Relaxed point defects in AuAgAl2O4 (R-3m)

Each is one defect in a periodic cell, named by the atoms that it adds and removes. Nearby atoms may have rearranged, and its site needn't be the most stable one. Unless it was free, the lattice is the bulk crystal's, which may come from another functional.

Ag in place of one O atom (Ag13Al24Au12O47, charge -1), loosely relaxed in r2SCAN:
96
Lattice="8.6703 5.0058 0 0 10.0116 0 0 3.3372 12.2448" pbc="T T T"
Au 1.431 2.52 0.029
Au 7.201 7.525 0.03
Au 8.643 10.06 0.005
O 2.921 5.026 2.014
O 1.417 2.493 2.08
O 5.773 5.04 2.082
O 1.379 7.526 2.1
O 4.33 7.549 2.064
O 7.209 7.54 2.099
O 2.86 10.026 2.095
O 5.709 10.028 2.066
O 8.617 10.095 2.094
O 4.309 12.53 2.082
O 7.204 12.541 2.095
O 8.643 15.081 2.091
Al 1.494 5.831 2.939
Al 7.12 10.845 2.944
Al 8.637 13.449 2.944
Al 2.878 3.358 2.993
Al 4.333 5.866 3.001
Al 7.198 5.888 3.045
Al 2.867 8.361 3.032
Al 5.748 8.366 3.033
Al 8.649 8.382 3.033
Al 4.287 10.866 3.035
Al 5.747 13.382 3.04
Al 1.426 10.878 3.053
O 1.444 4.198 3.816
O 2.903 6.693 3.893
O 7.18 9.193 3.94
O 4.312 4.2 3.956
O 5.759 6.708 3.978
O 8.651 6.706 3.989
O 1.436 9.218 3.972
O 4.313 9.193 3.988
O 2.867 11.698 3.979
O 5.714 11.702 3.97
O 7.176 14.251 3.977
Ag 8.512 11.825 4.836
Ag 1.7 3.664 5.943
Ag 3.111 6.654 6.051
Ag 5.874 6.669 6.089
Ag 1.424 8.974 6.111
Ag 4.443 9.121 6.099
Ag 7.375 9.194 6.102
Ag 3.005 11.431 6.104
Ag 0.014 11.579 6.11
Ag 5.896 11.639 6.119
Ag 4.392 14.14 6.1
Ag 7.262 14.117 6.111
Ag 0.791 5.839 6.832
O 5.76 6.689 8.192
O 1.418 9.179 8.235
O 4.318 9.185 8.204
O 2.883 11.689 8.215
O 5.78 11.684 8.245
O 4.327 14.188 8.233
O 7.215 14.188 8.225
O 8.656 16.709 8.219
O 2.858 6.685 8.28
O 7.217 9.203 8.281
O 1.421 4.204 8.372
O 8.618 11.729 8.501
Al 5.767 15.033 9.15
Al 2.882 5.012 9.215
Al 4.31 7.514 9.159
Al 7.201 7.525 9.161
Al 2.868 10.031 9.152
Al 5.76 10.014 9.179
Al 1.432 12.538 9.179
Al 4.324 12.52 9.161
Al 7.195 12.542 9.238
Al 8.653 15.046 9.166
Al 1.418 7.547 9.265
Al 8.635 10.023 9.34
O 4.341 5.849 10.11
O 5.74 8.336 10.102
O 2.882 8.382 10.114
O 4.313 10.848 10.102
O 1.435 10.874 10.09
O 2.908 13.336 10.141
O 5.764 13.368 10.116
O 7.199 15.875 10.079
O 1.468 5.863 10.227
O 8.631 8.322 10.165
O 7.146 10.837 10.213
O 8.647 13.445 10.183
Au 4.32 5.857 12.216
Au 8.646 8.35 12.243
Au 2.893 8.371 12.188
Au 5.756 8.356 12.211
Au 1.425 10.87 12.205
Au 4.319 10.867 12.206
Au 2.881 13.356 12.235
Au 5.755 13.371 12.209
Au 7.192 15.878 12.199

Ag in place of one Al atom (Ag13Al23Au12O48, charge -2), relaxed in r2SCAN:
96
Lattice="8.6703 5.0058 0 0 10.0116 0 0 3.3372 12.2448" pbc="T T T"
Au 0.002 4.971 0.009
Au 2.889 5.006 0.002
Au 1.467 7.52 0.006
Au 5.778 10.013 0
Au 7.204 12.527 0.004
O 1.447 2.506 2.118
O 0 5.016 2.125
O 2.89 5.007 2.124
O 5.779 5.006 2.116
O 1.437 7.501 2.122
O 4.332 7.509 2.124
O 7.223 7.51 2.118
O 0.001 10.01 2.106
O 2.893 10.012 2.119
O 5.781 10.011 2.125
O 4.338 12.515 2.12
O 7.234 12.506 2.119
Al 7.227 5.84 3.048
Al 1.445 10.846 3.049
Al 0.001 3.337 3.057
Al 2.892 3.337 3.061
Al 1.444 5.839 3.066
Al 4.336 5.84 3.061
Al 0 8.342 3.053
Al 2.889 8.343 3.059
Al 5.78 8.343 3.062
Al 4.336 10.846 3.061
Al 7.226 10.846 3.065
Al 5.783 13.348 3.057
O 0.001 1.659 3.995
O 1.446 4.17 4.009
O 4.339 4.171 4.009
O 0.001 6.676 4.016
O 2.89 6.675 4.012
O 5.783 6.672 4.007
O 1.438 9.181 3.997
O 4.334 9.177 4.013
O 7.227 9.175 4.009
O 2.89 11.679 4.006
O 5.782 11.681 4.01
O 7.234 14.188 3.995
Ag 0.001 1.691 6.1
Ag 1.445 4.173 6.135
Ag 0 6.674 6.125
Ag 2.893 6.672 6.136
Ag 5.783 6.672 6.12
Ag 1.461 9.166 6.106
Ag 4.337 9.173 6.137
Ag 7.227 9.177 6.134
Ag 2.889 11.679 6.121
Ag 5.778 11.677 6.135
Ag 4.336 14.179 6.134
Ag 7.209 14.171 6.102
O 1.738 9.006 8.122
O 0.002 12.016 8.117
O 6.933 14.01 8.12
O 1.465 4.215 8.236
O 2.92 6.635 8.235
O 0 6.653 8.211
O 5.765 6.682 8.208
O 4.383 9.168 8.237
O 7.206 9.218 8.236
O 5.75 11.638 8.236
O 2.907 11.688 8.209
O 4.289 14.175 8.236
Al 0.001 5.003 9.184
Al 2.892 5.004 9.186
Al 1.461 7.484 9.179
Al 4.335 7.505 9.185
Al 7.215 7.529 9.175
Ag 0.001 10.008 9.232
Al 2.917 10.007 9.179
Al 5.781 10.009 9.187
Al 1.459 12.536 9.175
Al 4.337 12.511 9.185
Al 7.211 12.489 9.178
Al 5.755 15.013 9.177
O 0.003 3.346 10.145
O 1.463 5.796 10.129
O 4.293 5.844 10.13
O 5.754 8.374 10.128
O 4.379 10.848 10.131
O 7.211 10.798 10.129
O 5.772 13.339 10.149
O 2.921 13.382 10.128
O 0.001 7.987 10.23
O 2.902 8.334 10.153
O 1.751 11.02 10.229
O 6.922 16.025 10.227
Au -0.001 3.334 12.235
Au 1.444 5.835 12.233
Au 4.332 5.842 12.234
Au 5.775 8.346 12.232
Au 4.341 10.85 12.236
Au 7.225 10.834 12.232
Au 2.902 13.358 12.232

Ag in place of one Al atom (Ag13Al23Au12O48, charge -1, atomic moments summing to 1 μB), loosely relaxed in r2SCAN:
96
Lattice="8.6703 5.0058 0 0 10.0116 0 0 3.3372 12.2448" pbc="T T T"
Au 4.328 2.501 0.01
Au 0.007 4.977 0
Au 2.894 5.004 0.005
Au 5.77 5.01 0.003
Au 7.227 7.504 0.004
Au 5.775 10.004 0.015
Au 7.206 12.525 0.012
O 1.447 2.504 2.114
O -0.001 5.009 2.12
O 2.891 5.004 2.124
O 5.777 5.004 2.123
O 1.442 7.5 2.106
O 4.335 7.506 2.122
O 7.222 7.509 2.124
O 2.895 10.01 2.112
O 5.782 10.01 2.131
O 4.338 12.513 2.128
O 7.23 12.505 2.121
O 8.668 15.015 2.103
Al 0.002 8.338 3.046
Al 1.446 10.844 3.045
Al 0.001 3.337 3.058
Al 2.892 3.336 3.066
Al 1.445 5.839 3.061
Al 4.335 5.838 3.068
Al 7.226 5.837 3.053
Al 2.889 8.339 3.053
Al 5.78 8.341 3.069
Al 4.337 10.843 3.067
Al 7.228 10.843 3.069
Al 5.783 13.346 3.064
O 0.003 1.657 3.994
O 1.445 4.167 4.012
O 4.338 4.169 4.02
O 0.004 6.675 4.013
O 2.887 6.675 4.013
O 5.783 6.671 4.016
O 1.439 9.179 3.987
O 4.331 9.175 4.014
O 7.229 9.173 4.019
O 2.888 11.675 4.008
O 5.784 11.679 4.02
O 7.235 14.183 4.001
Ag 1.447 4.178 6.131
Ag 0.001 6.674 6.125
Ag 2.897 6.667 6.136
Ag 5.782 6.672 6.129
Ag 8.669 6.698 6.088
Ag 1.471 9.159 6.077
Ag 4.344 9.172 6.133
Ag 7.226 9.181 6.14
Ag 2.888 11.679 6.117
Ag 5.778 11.675 6.139
Ag 4.334 14.18 6.142
Ag 7.213 14.173 6.101
O 1.777 8.977 8.097
O 8.654 17.02 8.125
O 1.465 4.218 8.236
O 2.933 6.623 8.241
O 0 6.667 8.222
O 5.772 6.679 8.226
O 4.399 9.169 8.235
O 7.209 9.227 8.244
O 2.897 11.686 8.21
O 5.757 11.659 8.245
O 6.983 14.051 8.163
O 4.306 14.172 8.25
Ag 0.009 10.012 9.014
Al 0 5.01 9.186
Al 2.893 5.001 9.193
Al 1.478 7.477 9.177
Al 4.339 7.506 9.19
Al 7.203 7.544 9.201
Al 2.932 9.993 9.157
Al 5.782 10.017 9.193
Al 4.333 12.512 9.189
Al 7.211 12.485 9.205
Al 1.452 12.551 9.167
Al 5.744 15.026 9.22
O 0.004 3.353 10.149
O 1.456 5.813 10.138
O 5.757 8.377 10.144
O 4.346 10.849 10.133
O 7.215 10.821 10.145
O 1.597 10.927 10.138
O 2.898 13.354 10.137
O 4.296 5.842 10.152
O 0.013 8.113 10.188
O 2.907 8.335 10.15
O 5.771 13.34 10.161
O 6.982 16 10.221
Au 0 3.338 12.241
Au 1.443 5.837 12.24
Au 1.448 10.843 12.216
Au 4.335 10.846 12.242
Au 2.894 13.348 12.24

Al in place of one O atom (Ag12Al25Au12O47, charge +1), loosely relaxed in r2SCAN:
96
Lattice="8.6703 5.0058 0 0 10.0116 0 0 3.3372 12.2448" pbc="T T T"
Au 2.886 5.028 0.022
Au 0.005 5.277 0.01
Au 7.256 7.57 0.006
Au 5.806 10.071 0.018
Au 8.651 15.109 0.919
Al 0.017 7.629 1.196
O 1.474 2.585 2.076
O 5.764 5.009 2.1
O 4.298 7.533 2.108
O 7.192 7.598 2.08
O 2.895 10.012 2.091
O 5.792 10.055 2.132
O 4.372 12.534 2.107
O 2.878 5.042 2.152
O 0.002 5.076 2.262
O 1.299 7.495 2.436
O 7.378 12.499 2.421
Al 0 3.367 3.039
Al 7.163 5.913 3.007
Al 1.503 10.919 3.007
Al 2.924 3.369 3.06
Al 4.324 5.862 3.067
Al 2.879 8.362 3.083
Al 5.746 8.376 3.058
Al 4.347 10.871 3.063
Al 5.794 13.367 3.081
Al 1.465 5.794 3.23
Al 7.21 10.803 3.224
Al 0.001 8.249 3.631
O 8.668 6.643 3.844
O 4.363 4.191 4.012
O 5.767 6.708 3.968
O 7.195 9.132 4.049
O 4.311 9.207 4.003
O 1.42 9.308 4.02
O 2.902 11.709 3.965
O 7.25 14.309 4.02
O 1.47 4.12 4.056
O 2.919 6.693 4.07
O 5.757 11.696 4.064
O 0 6.567 4.317
Ag 8.669 6.697 5.95
Ag 4.329 4.197 6.13
Ag 5.759 6.71 6.077
Ag 1.472 9.222 6.115
Ag 4.345 9.205 6.123
Ag 7.216 9.182 6.148
Ag 2.914 11.718 6.075
Ag 7.198 14.226 6.117
Ag 1.455 4.174 6.153
Ag 2.894 6.698 6.188
Ag 5.778 11.704 6.187
Ag 0 6.643 6.349
O 8.666 16.738 8.003
O 1.482 4.232 8.23
O 5.706 6.733 8.16
O 1.464 9.106 8.156
O 4.332 9.207 8.232
O 7.192 9.242 8.227
O 2.965 11.743 8.158
O 7.206 14.114 8.161
O 4.339 14.206 8.241
O 2.875 6.686 8.285
O 5.799 11.699 8.289
O 0.002 6.64 8.359
Al 0.002 10.016 9
Al 7.258 7.552 9.082
Al 2.887 10.04 9.08
Al 1.41 12.556 9.083
Al 5.784 15.047 9.087
Al 2.898 5.023 9.203
Al 1.441 7.518 9.228
Al 4.326 7.537 9.184
Al 5.775 10.031 9.201
Al 4.345 12.541 9.187
Al 7.236 12.524 9.231
Al 0.001 4.966 9.259
O 1.416 10.872 9.801
O 7.256 15.876 9.81
O -0.001 3.304 10.039
O 4.352 5.862 10.139
O 0.004 8.396 10.08
O 2.883 8.384 10.143
O 5.781 8.354 10.125
O 4.322 10.871 10.136
O 2.889 13.354 10.139
O 1.457 5.836 10.194
O 7.218 10.847 10.198
O 5.795 13.394 10.158
Au 1.744 10.865 11.901
Au 6.954 15.937 11.904
Au 1.415 5.873 12.241
Au 4.27 5.852 12.241
Au 5.804 8.381 12.22
Au 4.41 10.886 12.239
Au 2.838 13.361 12.226

Al in place of one O atom (Ag12Al25Au12O47, charge +3), loosely relaxed in r2SCAN:
96
Lattice="8.6703 5.0058 0 0 10.0116 0 0 3.3372 12.2448" pbc="T T T"
Au 2.921 5.026 0.004
Au 5.839 5.06 0.015
Au 4.205 7.524 0.001
Au 8.667 9.871 0.016
Au 2.848 10.028 0.006
Au 5.729 10.069 0.003
Au 4.454 12.564 -0.001
Au 0.013 9.828 0.449
Al 8.627 7.066 1.09
O 2.879 5 2.103
O 5.777 5.07 2.128
O 1.43 7.484 2.077
O 4.327 7.535 2.112
O 5.778 10.01 2.112
O 8.661 9.955 2.129
O 2.889 10.067 2.126
O 4.333 12.547 2.104
O 7.229 12.5 2.073
O 1.334 2.481 2.193
O 7.306 7.492 2.227
Al 1.448 5.83 3.049
Al 2.88 8.363 3.032
Al 7.208 10.838 3.049
Al 5.782 13.372 3.028
Al 2.931 3.38 3.099
Al 4.301 5.872 3.07
Al 5.73 8.385 3.104
Al 4.358 10.876 3.066
Al 8.666 13.232 3.072
Al 7.095 5.886 3.246
Al 1.564 10.887 3.22
Al 8.663 8.406 3.319
O 1.363 9.201 3.897
O 7.298 14.207 3.901
O 0 1.586 4.045
O 1.477 4.187 4.049
O 4.364 4.211 4.009
O 2.855 6.702 3.988
O 4.297 9.214 4.016
O 8.663 11.635 3.986
O 2.936 11.74 4.048
O 5.801 11.716 3.985
O 5.718 6.731 4.065
O 7.186 9.2 4.058
Ag 1.465 4.161 6.148
Ag 0.003 6.66 6.084
Ag 2.894 6.681 6.108
Ag 1.436 9.169 6.107
Ag 4.318 9.183 6.137
Ag 5.777 11.688 6.101
Ag 4.354 14.19 6.133
Ag 7.238 14.174 6.107
Ag 5.768 6.683 6.202
Ag 7.208 9.168 6.151
Ag 0.001 11.645 6.2
Ag 2.901 11.688 6.193
O 0.012 6.678 8.147
O 1.467 4.113 8.205
O 2.942 6.673 8.209
O 7.219 9.114 8.204
O 1.456 9.162 8.249
O 4.335 9.155 8.248
O 5.741 11.678 8.199
O 4.346 14.167 8.243
O 7.232 14.172 8.245
O 5.811 6.655 8.295
O 0.007 11.626 8.283
O 2.872 11.657 8.287
Al 0.01 4.931 9.125
Al 2.904 4.981 9.124
Al 1.452 7.488 9.113
Al 5.782 9.986 9.12
Al 7.233 12.495 9.104
Al 4.359 7.493 9.201
Al 7.264 7.495 9.241
Al 0.008 9.973 9.204
Al 2.895 9.989 9.199
Al 1.423 12.499 9.238
Al 4.326 12.499 9.194
Al 5.79 14.995 9.198
O 7.258 10.82 9.949
O 1.434 5.816 9.969
O 0.009 3.322 10.143
O 0.005 8.276 10.148
O 4.343 10.829 10.15
O 5.783 13.322 10.145
O 4.345 5.826 10.156
O 2.9 8.313 10.16
O 5.801 8.349 10.17
O 1.446 10.799 10.187
O 2.89 13.348 10.16
O 7.241 15.808 10.187
Au 1.808 5.91 11.987
Au 6.832 10.988 11.955
Au 1.407 10.784 12.24
Au 7.262 15.821 12.235

Al in place of one O atom (Ag12Al25Au12O47, charge +2, atomic moments summing to 0.8 μB), loosely relaxed in r2SCAN:
96
Lattice="8.6703 5.0058 0 0 10.0116 0 0 3.3372 12.2448" pbc="T T T"
Au 5.85 5.052 0.012
Au 8.663 9.833 0.011
Au 2.847 10.019 0.001
Au 0.019 9.83 0.828
Al 8.602 7.184 1.106
O 2.871 4.984 2.102
O 5.77 5.051 2.125
O 1.44 7.468 2.08
O 4.332 7.516 2.112
O 2.898 10.046 2.117
O 5.782 9.996 2.116
O 4.325 12.531 2.098
O 7.219 12.487 2.074
O 1.326 2.5 2.248
O 8.659 9.947 2.176
O 7.31 7.507 2.311
Al 1.441 5.82 3.05
Al 2.886 8.346 3.033
Al 7.211 10.831 3.049
Al 5.773 13.358 3.026
Al 2.911 3.356 3.093
Al 4.302 5.853 3.067
Al 5.745 8.364 3.103
Al 4.355 10.858 3.061
Al 8.666 13.248 3.069
Al 7.119 5.867 3.228
Al 1.534 10.865 3.187
Al 8.661 8.397 3.377
O 1.382 9.181 3.915
O 7.28 14.188 3.921
O 4.353 4.188 4.003
O 2.859 6.686 3.984
O 4.303 9.194 4.011
O 8.661 11.649 3.983
O 2.93 11.709 4.04
O 5.793 11.705 3.978
O 0.006 1.57 4.09
O 1.483 4.193 4.079
O 5.716 6.699 4.068
O 7.177 9.213 4.091
Ag 0.005 6.668 6.062
Ag 2.901 6.682 6.097
Ag 1.443 9.169 6.101
Ag 4.321 9.18 6.131
Ag 5.77 11.689 6.085
Ag 4.351 14.187 6.127
Ag 7.234 14.174 6.101
Ag 1.47 4.164 6.155
Ag 5.771 6.677 6.199
Ag 7.204 9.17 6.157
Ag 0.003 11.639 6.213
Ag 2.897 11.683 6.184
O 0.021 6.697 8.106
O 1.476 4.115 8.195
O 2.956 6.691 8.193
O 7.213 9.106 8.189
O 1.47 9.182 8.233
O 4.34 9.167 8.244
O 5.727 11.698 8.174
O 4.343 14.182 8.238
O 7.225 14.191 8.227
O 5.813 6.665 8.294
O 0.011 11.629 8.284
O 2.872 11.67 8.285
Al 0.011 4.934 9.113
Al 2.902 4.997 9.112
Al 1.451 7.503 9.092
Al 5.788 10 9.1
Al 7.24 12.509 9.076
Al 4.363 7.505 9.197
Al 7.273 7.506 9.248
Al 0.011 9.98 9.198
Al 2.898 10.003 9.195
Al 1.418 12.512 9.246
Al 4.326 12.512 9.186
Al 5.792 15.006 9.194
O 1.436 5.834 9.921
O 7.26 10.838 9.877
O 0.012 3.343 10.124
O 4.343 5.837 10.149
O 0.008 8.293 10.097
O 2.901 8.323 10.149
O 4.348 10.841 10.14
O 5.786 13.333 10.129
O 5.805 8.359 10.165
O 1.448 10.81 10.183
O 2.89 13.36 10.158
O 7.244 15.818 10.179
Au 6.832 10.965 11.913
Au 1.786 5.876 11.966
Au 2.904 8.353 12.243
Au 1.408 10.794 12.239
Au 4.215 10.85 12.243
Au 5.748 13.397 12.242
Au 7.263 15.836 12.23
Au 4.447 15.892 12.239

Al in place of one Ag atom (Ag11Al25Au12O48, charge +1, atomic moments summing to 0.7 μB), loosely relaxed in r2SCAN:
96
Lattice="8.6703 5.0058 0 0 10.0116 0 0 3.3372 12.2448" pbc="T T T"
Au 1.437 7.503 0.021
Au 7.234 12.507 0.02
O 1.445 2.51 2.109
O 2.89 5.005 2.119
O 5.788 5 2.114
O 4.327 7.504 2.115
O 7.227 7.516 2.107
O 0 10.012 2.117
O 2.883 10.005 2.115
O 5.779 10.011 2.118
O 4.343 12.51 2.115
O 0 5.041 2.164
O 1.414 7.49 2.168
O 7.256 12.497 2.169
Al 0.001 3.339 3.057
Al 2.896 3.333 3.053
Al 1.458 5.83 3.085
Al 4.341 5.834 3.055
Al 7.227 5.847 3.053
Al 2.888 8.34 3.065
Al 5.776 8.339 3.053
Al 0.001 8.358 3.086
Al 4.33 10.841 3.056
Al 7.213 10.836 3.083
Al 1.445 10.853 3.053
Al 5.782 13.346 3.065
O 0.001 1.672 4.012
O 1.452 4.165 4.021
O 4.34 4.168 4.014
O 2.898 6.669 4.023
O 5.782 6.673 4.013
O 1.446 9.184 4.023
O 4.333 9.174 4.014
O 7.22 9.172 4.021
O 2.891 11.679 4.014
O 5.775 11.674 4.022
O 7.227 14.19 4.022
O 0.002 6.673 4.22
Ag 0 1.667 6.119
Ag 1.425 4.203 6.118
Ag 4.336 4.17 6.119
Al 0 6.673 6.119
Ag 2.853 6.674 6.119
Ag 5.781 6.675 6.119
Ag 1.423 9.139 6.12
Ag 4.335 9.176 6.119
Ag 7.248 9.213 6.118
Ag 2.889 11.678 6.12
Ag 5.818 11.678 6.118
Ag 7.246 14.15 6.119
O 8.669 11.68 8.018
O 1.444 4.162 8.214
O 2.896 6.678 8.215
O 5.78 6.674 8.225
O 1.45 9.181 8.217
O 4.338 9.179 8.222
O 7.225 9.169 8.215
O 0 11.674 8.225
O 2.888 11.679 8.226
O 5.773 11.683 8.214
O 4.331 14.185 8.223
O 7.219 14.188 8.215
Al 0.001 4.988 9.15
Al 2.888 5.006 9.173
Al 1.459 7.516 9.154
Al 4.339 7.513 9.181
Al 7.227 7.5 9.184
Al -0.001 10.008 9.181
Al 2.895 10.013 9.184
Al 5.781 10.012 9.172
Al 1.443 12.506 9.185
Al 4.33 12.518 9.182
Al 7.212 12.523 9.152
Al 5.775 15.019 9.184
O 0 3.335 10.121
O 4.328 5.842 10.121
O 1.414 5.856 10.069
O 0.001 8.304 10.072
O 2.891 8.342 10.121
O 5.788 8.347 10.122
O 1.445 10.836 10.129
O 4.344 10.849 10.122
O 7.257 10.862 10.068
O 5.78 13.348 10.119
O 2.884 13.352 10.123
O 7.225 15.843 10.128
Au 1.448 5.843 12.217
Au 4.331 5.84 12.24
Au 0 8.345 12.24
Au 2.899 8.34 12.242
Au 5.778 8.346 12.241
Au 4.335 10.845 12.241
Au 7.225 10.852 12.216
Au 0.005 13.343 12.241
Au 2.888 13.346 12.241
Au 5.773 13.347 12.241

Al in place of one Au atom (Ag12Al25Au11O48, charge +2), loosely relaxed in r2SCAN:
96
Lattice="8.6703 5.0058 0 0 10.0116 0 0 3.3372 12.2448" pbc="T T T"
Au 1.41 2.42 0.002
Au 4.333 2.505 -0.001
Au 0.002 5.002 -0.001
Au 5.832 5.007 -0.001
Au 7.258 7.455 0.002
Au 2.834 10.024 -0.001
O 0 10.013 1.882
O 1.441 2.496 2.072
O 2.886 5.003 2.089
O 5.782 5.01 2.08
O 1.441 7.51 2.078
O 4.331 7.511 2.093
O 7.224 7.506 2.081
O 2.887 10.014 2.08
O 5.783 10.014 2.089
O 8.669 10.006 2.086
O 4.337 12.518 2.085
O 7.232 12.52 2.068
Al 7.222 5.843 3.026
Al 0.001 8.338 3.023
Al 2.889 8.344 3.047
Al 1.448 10.848 3.025
Al 5.783 13.353 3.044
Al 2.895 3.338 3.053
Al 1.443 5.833 3.054
Al 4.332 5.846 3.052
Al 5.774 8.343 3.055
Al 8.668 8.336 3.053
Al 7.227 10.84 3.053
Al 4.339 10.851 3.05
O 1.417 9.193 3.949
O 7.255 14.198 3.948
O 0.001 1.634 3.957
O 1.443 4.158 3.998
O 4.344 4.176 3.993
O 2.88 6.678 3.995
O 5.782 6.673 3.993
O 4.328 9.186 3.995
O 7.226 9.167 3.999
O 2.889 11.681 3.987
O 5.791 11.69 3.99
O 8.669 11.681 3.986
Ag 0 1.668 6.121
Ag 1.441 4.164 6.142
Ag 4.335 4.171 6.121
Ag 0.001 6.674 6.121
Ag 2.886 6.673 6.123
Ag 5.779 6.674 6.122
Ag 1.441 9.182 6.099
Ag 4.335 9.177 6.121
Ag 7.23 9.173 6.141
Ag 2.891 11.68 6.118
Ag 5.784 11.682 6.119
Ag 7.231 14.19 6.1
O 1.446 9.187 8.24
O 4.343 9.17 8.247
O 2.889 11.681 8.247
O 5.79 11.675 8.248
O 4.327 14.178 8.248
O 7.229 14.197 8.244
O 1.417 4.157 8.295
O 0.003 6.673 8.256
O 2.88 6.665 8.253
O 5.782 6.673 8.252
O 7.253 9.162 8.291
O 8.669 16.721 8.286
Al 2.889 5.001 9.198
Al 1.444 7.516 9.188
Al 4.334 7.503 9.191
Al 7.22 7.508 9.214
Al 0.004 10.016 9.187
Al 2.896 10.011 9.186
Al 5.782 10.009 9.196
Al 8.668 10.015 9.22
Al 1.451 12.51 9.214
Al 4.338 12.509 9.189
Al 7.228 12.52 9.187
Al 5.776 15.016 9.187
O 4.339 10.843 10.148
O 1.439 5.835 10.172
O 4.335 5.837 10.157
O 0.002 8.348 10.157
O 2.889 8.34 10.152
O 5.784 8.34 10.164
O 1.446 10.849 10.161
O 7.23 10.845 10.166
O 2.888 13.344 10.163
O 5.785 13.351 10.151
O 7.231 15.859 10.167
O 0.001 3.337 10.358
Au 2.885 8.327 12.243
Al 8.669 8.344 12.242
Au 4.337 10.844 12.243
Au 1.407 10.896 12.242
Au 5.784 13.36 12.243
Au 7.268 15.924 12.242

Al in place of one Au atom (Ag12Al25Au11O48, charge +1, atomic moments summing to 0.8 μB), loosely relaxed in r2SCAN:
96
Lattice="8.6703 5.0058 0 0 10.0116 0 0 3.3372 12.2448" pbc="T T T"
Au 2.828 10.011 -0.001
O -0.001 10.011 1.953
O 1.443 2.5 2.1
O 2.888 5.006 2.095
O 5.779 5.007 2.096
O 1.444 7.508 2.098
O 4.332 7.511 2.1
O 7.224 7.509 2.098
O 2.889 10.013 2.099
O 5.78 10.013 2.095
O 8.669 10.009 2.096
O 4.336 12.516 2.095
O 7.226 12.516 2.098
Al 7.227 5.839 3.033
Al 0 8.344 3.033
Al 1.443 10.844 3.035
Al -0.001 3.334 3.056
Al 2.891 3.337 3.056
Al 1.443 5.838 3.056
Al 4.336 5.843 3.054
Al 2.888 8.344 3.052
Al 5.778 8.342 3.056
Al 4.334 10.848 3.055
Al 7.227 10.844 3.056
Al 5.782 13.351 3.052
O 0 1.644 3.976
O 1.444 4.168 4.002
O 4.339 4.173 3.999
O 0 6.675 3.999
O 2.888 6.676 4.001
O 5.783 6.673 3.999
O 1.425 9.188 3.975
O 4.333 9.179 4.001
O 7.226 9.174 4.003
O 2.889 11.68 3.999
O 5.783 11.683 4
O 7.246 14.194 3.973
Ag 0 1.669 6.121
Ag 1.442 4.167 6.132
Ag 4.335 4.172 6.121
Ag 0 6.674 6.121
Ag 2.889 6.674 6.121
Ag 5.781 6.675 6.121
Ag 1.442 9.181 6.11
Ag 4.335 9.177 6.121
Ag 7.229 9.174 6.133
Ag 2.89 11.68 6.121
Ag 5.781 11.681 6.12
Ag 7.229 14.187 6.109
O 0.001 6.674 8.242
O 2.888 6.671 8.241
O 5.781 6.674 8.243
O 1.444 9.18 8.24
O 4.338 9.175 8.24
O 2.888 11.681 8.243
O 5.783 11.679 8.24
O 4.332 14.182 8.244
O 7.227 14.186 8.239
O 1.425 4.16 8.268
O 7.246 9.166 8.268
O 0.001 11.704 8.265
Al 0.001 5.005 9.209
Al 2.888 5.004 9.19
Al 1.444 7.509 9.185
Al 4.336 7.506 9.186
Al 7.228 7.509 9.207
Al 0 10.015 9.186
Al 2.892 10.012 9.185
Al 5.782 10.011 9.189
Al 1.443 12.515 9.209
Al 4.336 12.511 9.187
Al 7.228 12.516 9.185
Al 5.781 15.018 9.186
O 1.445 5.838 10.144
O 4.335 5.838 10.146
O 0.002 8.344 10.145
O 2.891 8.341 10.146
O 5.782 8.342 10.142
O 1.447 10.845 10.143
O 4.338 10.844 10.142
O 7.228 10.846 10.143
O 2.892 13.347 10.144
O 5.783 13.348 10.147
O 7.228 15.854 10.144
O 0.001 3.338 10.288
Al 0.001 3.337 12.243
Au 1.399 5.761 12.243
Au 2.888 8.334 12.243
Au 5.845 8.346 12.241
Au 4.335 10.845 12.243
Au 7.258 10.782 12.242
Au 1.403 10.905 12.243
Au 5.785 13.359 12.243
Au 8.669 13.352 12.243
Au 4.336 15.85 12.243
Au 7.279 15.929 12.243
